Relaxed surfaces of Ir5Te16Ba6 (C2/m)

Miller indices refer to the conventional cell with roughly a = 6.8 Å, b = 20.0 Å, c = 12.8 Å, beta = 100.3°. A slab's termination, or an adsorbate's site, needn't be the most stable one. Unless it was free, the lattice is the bulk crystal's, which may come from another functional.

A (001) slab (6 Ba, 5 Ir and 16 Te atoms), relaxed in r2SCAN with the first 11 atoms held:
27
Lattice="6.93 0 0 3.465 10.3222 0 0 0 25.2298" pbc="T T F"
Te 0.138 0 10.495
Te 3.58 2.056 10.501
Te 7.028 4.126 10.474
Te 3.563 6.196 10.474
Te 7.045 8.267 10.501
Ba 5.249 0 13.62
Ba 1.867 3.446 13.62
Ba 5.332 6.876 13.62
Te 1.809 0 13.792
Te 5.335 3.431 13.859
Te 8.8 6.891 13.859
Te 2.373 0 7.911
Te 5.818 2.031 7.919
Te 2.338 4.114 7.924
Te 5.803 6.208 7.924
Te 9.283 8.291 7.919
Ir 4.681 4.098 9.211
Ir 8.146 6.224 9.211
Ir 4.704 0 9.316
Ir 1.237 2.03 9.268
Ir 4.702 8.292 9.268
Ba 1.831 0 17.206
Te 5.297 0 17.204
Te 1.853 3.438 17.205
Ba 5.318 3.44 17.246
Te 5.318 6.885 17.205
Ba 8.783 6.882 17.246
